Relaxed structures from a DFT study of a free-standing 1.24 nm thick (100) film of Au (Fm-3m); 6 atomic layers

They can include metastable forms, forms that only their symmetry keeps from distorting, and reference structures, such as a clean host or a free molecule. Many lattices were held, and may come from another functional.

A film (6 Au atoms), relaxed in PBEsol:
6
Lattice="2.9184 0 0 0 2.9184 0 0 0 25.3" pbc="T T F"
Au 1.459 1.459 7.677
Au 0 0 9.643
Au 1.459 1.459 11.648
Au 0 0 13.652
Au 1.459 1.459 15.657
Au 0 0 17.623

A film (6 Au atoms), relaxed in r2SCAN:
6
Lattice="2.9184 0 0 0 2.9184 0 0 0 25.3" pbc="T T F"
Au 1.459 1.459 7.518
Au 0 0 9.548
Au 1.459 1.459 11.612
Au 0 0 13.688
Au 1.459 1.459 15.752
Au 0 0 17.782
